Relaxed structures: P42/mnm TiO2(100) on C2/c ZnSiO3(110)

5 cells of TiO2(100) on 2 of ZnSiO3(110), with [01-1] along [001]; the film is strained by +4.4% and −4.1% in the plane and +0.2% along its normal. The learned potential PET-MAD placed the film on the substrate, for up to three pairs of terminations. DFT then relaxed up to 6 Å on each side of the interface, with the rest of the substrate held and the rest of the film rigid, and the same atoms of each slab alone.

The interface (152 O, 24 Si, 40 Ti and 24 Zn atoms), relaxed in r2SCAN+rVV10:
240
Lattice="5.2836 0 0 1.7977 12.8521 0 0 0 51.2" pbc="T T F"
O 5.619 5.266 6.711
O 3.876 11.692 6.711
O 0.412 2.439 7.214
O 3.953 8.865 7.214
Zn 1.426 0.516 7.354
Zn 4.966 6.942 7.354
Si 5.714 4.017 7.685
Si 3.971 10.443 7.685
O 3.279 6.35 8.134
O 6.82 12.776 8.134
Zn 4.292 1.723 8.384
Zn 2.549 8.149 8.384
O 4.341 3.978 8.687
O 1.712 4.188 8.704
O 2.599 10.404 8.687
O 5.253 10.614 8.704
O 2.535 1.088 8.917
O 6.075 7.514 8.917
Si 3.084 5.01 8.997
Si 6.625 11.436 8.997
Si 2.087 1.399 10.438
O 0.555 2.017 10.416
Si 5.628 7.824 10.438
O 4.095 8.443 10.416
O 2.975 5.383 10.571
O 6.516 11.809 10.571
O 3.216 2.472 10.956
O 1.473 8.898 10.956
Zn 1.373 4.825 11.409
Zn 4.913 11.251 11.409
O 2.109 0.181 11.52
O 5.65 6.607 11.52
Si 4.729 2.445 11.568
Si 2.986 8.871 11.568
O 5.099 3.924 12.073
O 3.356 10.35 12.073
Zn 4.018 5.697 12.282
Zn 2.275 12.123 12.282
O 4.785 1.278 12.701
O 3.042 7.704 12.701
O 2.351 5.031 13.199
O 5.892 11.457 13.199
Zn 3.119 0.612 13.617
Zn 1.376 7.038 13.617
O 2.037 2.385 13.826
O 5.577 8.811 13.826
O 4.993 6.125 14.287
O 3.25 12.55 14.287
Si 2.346 3.879 14.354
Si 5.886 10.305 14.354
Zn 0.477 1.469 14.47
Zn 4.018 7.895 14.47
O 3.812 3.898 15.068
O 2.069 10.325 15.068
O 4.2 0.829 15.389
O 1.171 4.26 15.428
Si 4.987 4.975 15.445
O 2.457 7.255 15.389
O 4.711 10.686 15.428
Si 3.244 11.401 15.445
Si 3.892 1.363 16.88
O 2.425 2.078 16.897
O 4.679 5.509 16.936
Si 2.149 7.789 16.88
O 5.966 8.504 16.897
O 2.936 11.935 16.936
O 5.067 2.44 17.257
O 3.324 8.866 17.257
Zn 3.119 4.87 17.856
Zn 6.659 11.296 17.856
O 3.886 0.214 18.038
Si 1.25 2.46 17.972
O 2.143 6.64 18.038
Si 4.79 8.886 17.972
O 1.559 3.953 18.499
O 5.099 10.379 18.499
Zn 5.76 5.726 18.708
Zn 4.018 12.152 18.708
O 1.244 1.307 19.127
O 4.785 7.733 19.127
O 4.094 5.06 19.625
O 2.351 11.486 19.625
Zn 4.862 0.641 20.043
Zn 3.119 7.067 20.043
O 3.795 2.417 20.232
O 2.048 8.822 20.221
O 4.972 12.577 20.685
Si 4.065 3.911 20.781
O 1.465 6.159 20.782
Si 2.343 10.314 20.755
Zn 2.227 1.527 20.891
Zn 5.77 7.937 20.89
O 3.796 10.329 21.486
O 5.482 3.98 21.576
O 0.613 1.032 21.781
O 2.853 4.211 21.831
O 4.238 7.293 21.803
O 6.425 10.665 21.8
Si 4.975 11.402 21.812
Si 1.431 4.994 21.918
Si 0.218 1.443 23.289
O 4.723 11.98 23.292
O 3.939 1.959 23.388
Si 4.057 7.689 23.362
O 1.237 5.442 23.468
O 2.536 8.278 23.521
O 5.211 8.825 23.675
O 1.315 2.594 23.764
O 0.321 0.208 24.301
O 4.161 6.434 24.376
Si 1.371 8.956 24.427
Si 2.792 2.433 24.475
Zn 3.347 11.577 24.525
Zn 5.11 4.676 24.595
O 1.824 10.472 24.718
Zn 5.934 12.002 24.83
Zn 2.501 5.617 24.915
O 3.375 3.814 25.077
O 2.497 1.329 25.631
O 1.175 8.264 25.864
O 4.61 11.658 26.209
O 5.822 4.123 26.395
O 3.698 9.01 26.585
O 4.793 1.267 26.715
O 2.323 6.199 26.715
Ti 3.106 0.63 27.213
Ti 2.268 8.065 27.299
Ti 4.823 2.883 27.528
Ti 3.762 10.524 27.57
Ti 0.92 5.492 27.726
O 3.107 2.297 28.21
O 2.108 9.939 28.23
O 3.55 12.553 28.283
O 4.548 4.749 28.402
O 6.01 7.3 28.354
O 6.203 12.385 28.829
O 0.567 2.215 28.902
O 3.417 7.287 28.901
O 4.824 9.853 28.886
O 1.946 4.686 28.969
Ti 0.613 0.361 29.632
Ti 3.502 5.604 29.718
Ti 6.352 10.726 29.741
Ti 4.954 8.072 29.796
Ti 2.143 2.897 29.9
O 2.148 1.168 30.639
O 6.434 8.895 30.645
O 2.552 11.48 30.615
O 3.597 3.73 30.677
O 4.984 6.329 30.681
O 4.79 1.169 31.139
O 0.964 3.732 31.183
O 2.348 6.313 31.174
O 3.784 8.892 31.163
O 5.19 11.445 31.157
Ti 3.336 0.455 32.061
Ti 4.753 3.025 32.061
Ti 0.885 5.596 32.061
Ti 2.301 8.166 32.061
Ti 3.718 10.737 32.061
O 3.295 2.099 32.984
O 4.712 4.669 32.984
O 6.128 7.239 32.984
O 2.26 9.81 32.984
O 3.677 12.38 32.984
O 0.653 2.094 33.443
O 2.069 4.665 33.443
O 3.485 7.235 33.443
O 4.902 9.806 33.443
O 6.318 12.376 33.443
Ti 0.695 0.455 34.361
Ti 2.111 3.025 34.361
Ti 3.528 5.596 34.361
Ti 4.944 8.166 34.361
Ti 6.36 10.736 34.361
O 2.168 1.159 35.286
O 3.584 3.729 35.286
O 5.001 6.3 35.286
O 6.417 8.87 35.286
O 2.55 11.44 35.286
O 4.811 1.163 35.738
O 0.944 3.734 35.738
O 2.36 6.304 35.738
O 3.776 8.875 35.738
O 5.193 11.445 35.738
Ti 3.336 0.455 36.656
Ti 4.753 3.025 36.656
Ti 0.885 5.596 36.656
Ti 2.301 8.166 36.656
Ti 3.718 10.737 36.656
O 3.295 2.099 37.579
O 4.712 4.669 37.579
O 6.128 7.239 37.579
O 2.26 9.81 37.579
O 3.677 12.38 37.579
O 0.653 2.094 38.038
O 2.069 4.665 38.038
O 3.485 7.235 38.038
O 4.902 9.806 38.038
O 6.318 12.376 38.038
Ti 0.695 0.455 38.957
Ti 2.111 3.025 38.957
Ti 3.528 5.596 38.957
Ti 4.944 8.166 38.957
Ti 6.36 10.736 38.957
O 2.13 1.186 39.872
O 3.546 3.756 39.872
O 4.962 6.327 39.872
O 6.379 8.897 39.872
O 2.511 11.467 39.872
O 4.766 1.19 40.367
O 0.899 3.761 40.367
O 2.315 6.331 40.367
O 3.731 8.902 40.367
O 5.147 11.472 40.367
Ti 3.322 0.315 41.267
Ti 4.738 2.885 41.267
Ti 0.871 5.456 41.267
Ti 2.287 8.026 41.267
Ti 3.703 10.597 41.267
O 3.16 2.151 42.145
O 4.576 4.721 42.145
O 5.992 7.292 42.145
O 2.125 9.862 42.145
O 3.541 12.433 42.145
O 0.441 2.268 42.722
O 1.857 4.838 42.722
O 3.273 7.408 42.722
O 4.689 9.979 42.722
O 6.106 12.549 42.722
Ti 0.724 0.264 43.508
Ti 2.141 2.834 43.508
Ti 3.557 5.405 43.508
Ti 4.973 7.975 43.508
Ti 6.389 10.545 43.508
O 1.881 1.348 44.496
O 3.297 3.919 44.496
O 4.713 6.489 44.496
O 6.13 9.059 44.496
O 2.262 11.63 44.496

The strained slab of P42/mnm TiO2(100) alone (80 O and 40 Ti atoms), relaxed in r2SCAN+rVV10:
120
Lattice="5.2836 0 0 1.7977 12.8521 0 0 0 32" pbc="T T F"
O 4.522 1.36 7.014
O 0.655 3.931 7.014
O 2.071 6.501 7.014
O 3.487 9.071 7.014
O 4.904 11.642 7.014
Ti 3.368 0.279 8
Ti 4.785 2.849 8
Ti 0.917 5.419 8
Ti 2.334 7.99 8
Ti 3.75 10.56 8
O 3.09 2.268 8.794
O 4.506 4.838 8.794
O 5.923 7.409 8.794
O 2.055 9.979 8.794
O 3.472 12.55 8.794
O 0.52 2.162 9.371
O 1.936 4.732 9.371
O 3.352 7.303 9.371
O 4.768 9.873 9.371
O 6.185 12.443 9.371
Ti 0.679 0.326 10.244
Ti 2.095 2.897 10.244
Ti 3.512 5.467 10.244
Ti 4.928 8.038 10.244
Ti 6.344 10.608 10.244
O 2.132 1.197 11.145
O 3.549 3.767 11.145
O 4.965 6.337 11.145
O 6.381 8.908 11.145
O 2.514 11.478 11.145
O 4.782 1.192 11.641
O 0.915 3.762 11.641
O 2.331 6.332 11.641
O 3.748 8.903 11.641
O 5.164 11.473 11.641
Ti 3.337 0.456 12.552
Ti 4.753 3.026 12.552
Ti 0.886 5.597 12.552
Ti 2.302 8.167 12.552
Ti 3.718 10.738 12.552
O 3.296 2.1 13.475
O 4.712 4.67 13.475
O 6.128 7.24 13.475
O 2.261 9.811 13.475
O 3.677 12.381 13.475
O 0.653 2.095 13.933
O 2.07 4.666 13.933
O 3.486 7.236 13.933
O 4.902 9.806 13.933
O 6.318 12.377 13.933
Ti 0.696 0.456 14.852
Ti 2.112 3.026 14.852
Ti 3.528 5.596 14.852
Ti 4.945 8.167 14.852
Ti 6.361 10.737 14.852
O 2.169 1.16 15.777
O 3.585 3.73 15.777
O 5.001 6.301 15.777
O 6.417 8.871 15.777
O 2.55 11.441 15.777
O 4.812 1.164 16.229
O 0.944 3.735 16.229
O 2.361 6.305 16.229
O 3.777 8.876 16.229
O 5.193 11.446 16.229
Ti 3.337 0.456 17.147
Ti 4.753 3.026 17.147
Ti 0.886 5.597 17.147
Ti 2.302 8.167 17.147
Ti 3.718 10.738 17.147
O 3.296 2.1 18.07
O 4.712 4.67 18.07
O 6.128 7.24 18.07
O 2.261 9.811 18.07
O 3.677 12.381 18.07
O 0.653 2.095 18.529
O 2.07 4.666 18.529
O 3.486 7.236 18.529
O 4.902 9.806 18.529
O 6.318 12.377 18.529
Ti 0.696 0.456 19.448
Ti 2.112 3.026 19.448
Ti 3.528 5.596 19.448
Ti 4.945 8.167 19.448
Ti 6.361 10.737 19.448
O 2.13 1.187 20.363
O 3.546 3.757 20.363
O 4.963 6.328 20.363
O 6.379 8.898 20.363
O 2.512 11.468 20.363
O 4.766 1.191 20.858
O 0.899 3.762 20.858
O 2.315 6.332 20.858
O 3.732 8.903 20.858
O 5.148 11.473 20.858
Ti 3.322 0.316 21.758
Ti 4.739 2.886 21.758
Ti 0.871 5.457 21.758
Ti 2.288 8.027 21.758
Ti 3.704 10.598 21.758
O 3.16 2.152 22.636
O 4.576 4.722 22.636
O 5.993 7.293 22.636
O 2.125 9.863 22.636
O 3.542 12.434 22.636
O 0.441 2.268 23.213
O 1.857 4.839 23.213
O 3.273 7.409 23.213
O 4.69 9.98 23.213
O 6.106 12.55 23.213
Ti 0.725 0.265 23.999
Ti 2.141 2.835 23.999
Ti 3.557 5.405 23.999
Ti 4.974 7.976 23.999
Ti 6.39 10.546 23.999
O 1.881 1.349 24.987
O 3.298 3.92 24.987
O 4.714 6.49 24.987
O 6.13 9.06 24.987
O 2.263 11.631 24.987
